Relaxed surfaces of Ti4S5 (P63/mmc)

Miller indices refer to the conventional cell with roughly a = 3.3 Å, c = 31.1 Å. A slab's termination, or an adsorbate's site, needn't be the most stable one. Unless it was free, the lattice is the bulk crystal's, which may come from another functional.

A (0001) slab (10 S and 8 Ti atoms), relaxed in r2SCAN+rVV10:
18
Lattice="3.2894 0 0 -1.6447 2.8487 0 0 0 42.9184" pbc="T T F"
S 1.645 0.95 7.344
Ti 0 0 8.782
S 1.645 0.95 10.508
Ti 0 0 12.077
S 1.645 0.95 13.677
Ti 0 0 15.277
S 1.645 0.95 16.846
Ti 0 0 18.569
S 1.645 0.95 20.002
S 0 1.899 22.917
Ti 0 0 24.35
S 0 1.899 26.073
Ti 0 0 27.642
S 0 1.899 29.242
Ti 0 0 30.842
S 0 1.899 32.411
Ti 0 0 34.136
S 0 1.899 35.575
